Relaxed structures: In(101) on Zr-ended Zr2SnC(0001) (211 MAX structure)

The metal film is strained to fit the substrate, and the learned potential PET-MAD placed it. DFT then relaxed the substrate's upper half and the film's two nearest planes, with the rest of the film rigid.

The strained film alone (28 In atoms), relaxed in r2SCAN+rVV10:
28
Lattice="1.6828 -8.7439 0 8.4138 -2.9146 0 0 0 33.8048" pbc="T T F"
In 8.402 -6.773 20.105
In 6.671 -9.71 20.178
In 1.692 -6.843 20.178
In 5.124 -6.78 20.228
In 3.313 -3.98 20.25
In 6.756 -3.777 20.276
In 1.724 -0.996 20.331
In 5.329 -4.787 22.914
In 7.589 -10.167 22.991
In 4.904 -8.114 22.972
In 8.01 -6.869 23.023
In 2.232 -5.955 22.99
In 8.456 -3.535 22.982
In 2.76 -2.67 22.984
In 9.443 -10.448 25.498
In 6.798 -8.366 25.498
In 4.154 -6.284 25.498
In 7.279 -5.035 25.498
In 1.51 -4.202 25.498
In 4.635 -2.953 25.498
In 1.991 -0.871 25.498
In 5.41 -9.866 28.197
In 8.535 -8.616 28.197
In 2.765 -7.784 28.197
In 5.89 -6.535 28.197
In 3.246 -4.453 28.197
In 6.371 -3.204 28.197
In 0.602 -2.371 28.197

The substrate's slab alone (14 C, 14 Sn and 28 Zr atoms), relaxed in r2SCAN+rVV10:
56
Lattice="1.6828 -8.7439 0 8.4138 -2.9146 0 0 0 33.8048" pbc="T T F"
Sn 6.731 -9.714 5.5
Sn 1.683 -6.799 5.5
Sn 5.048 -6.799 5.5
Sn 8.413 -6.799 5.5
Sn 3.365 -3.885 5.5
Sn 6.731 -3.885 5.5
Sn 1.682 -0.97 5.5
Zr 8.414 -10.687 8.073
Zr 3.366 -7.773 8.073
Zr 6.731 -7.773 8.073
Zr 1.683 -4.858 8.073
Zr 5.048 -4.858 8.073
Zr 8.414 -4.858 8.073
Zr 3.366 -1.943 8.073
C 5.048 -8.744 9.316
C 8.414 -8.744 9.316
C 3.365 -5.829 9.316
C 6.731 -5.829 9.316
C 1.683 -2.914 9.316
C 5.048 -2.914 9.316
C 0 0 9.316
Zr 6.731 -9.715 10.563
Zr 1.683 -6.801 10.563
Zr 5.048 -6.801 10.563
Zr 8.414 -6.801 10.563
Zr 3.365 -3.886 10.563
Zr 6.731 -3.886 10.563
Zr 1.683 -0.971 10.563
Sn 8.414 -10.687 12.969
Sn 3.366 -7.772 12.969
Sn 6.731 -7.772 12.969
Sn 1.683 -4.858 12.969
Sn 5.048 -4.858 12.969
Sn 8.414 -4.858 12.969
Sn 3.366 -1.943 12.969
Zr 6.73 -9.72 15.391
Zr 1.681 -6.805 15.391
Zr 5.047 -6.805 15.391
Zr 8.412 -6.805 15.391
Zr 3.364 -3.89 15.391
Zr 6.73 -3.89 15.391
Zr 1.681 -0.976 15.391
C 5.047 -8.748 16.645
C 8.412 -8.748 16.645
C 3.364 -5.834 16.645
C 6.729 -5.834 16.645
C 1.681 -2.919 16.645
C 5.047 -2.919 16.645
C 8.412 -2.919 16.645
Zr 8.412 -10.691 17.868
Zr 3.364 -7.777 17.868
Zr 6.729 -7.777 17.868
Zr 1.681 -4.862 17.868
Zr 5.047 -4.862 17.868
Zr 8.412 -4.862 17.868
Zr 3.364 -1.947 17.868

The strained film alone (28 In atoms), relaxed in r2SCAN+rVV10:
28
Lattice="1.6828 -8.7439 0 8.4138 -2.9146 0 0 0 33.8048" pbc="T T F"
In 5.807 -9.887 20.437
In 8.932 -8.638 20.437
In 3.163 -7.805 20.437
In 6.288 -6.556 20.437
In 3.643 -4.474 20.437
In 6.768 -3.225 20.437
In 0.999 -2.392 20.437
In 7.717 -10.162 23.053
In 5.073 -8.08 23.053
In 8.198 -6.831 23.053
In 2.429 -5.998 23.053
In 5.554 -4.749 23.052
In 2.91 -2.667 23.053
In 0.265 -0.585 23.053
In 9.579 -10.429 25.563
In 6.934 -8.347 25.563
In 4.29 -6.265 25.563
In 7.415 -5.016 25.563
In 1.646 -4.183 25.563
In 4.771 -2.934 25.563
In 2.126 -0.852 25.563
In 5.545 -9.847 28.262
In 8.671 -8.597 28.262
In 2.901 -7.765 28.262
In 6.026 -6.515 28.262
In 3.382 -4.434 28.262
In 6.507 -3.184 28.262
In 0.738 -2.352 28.262
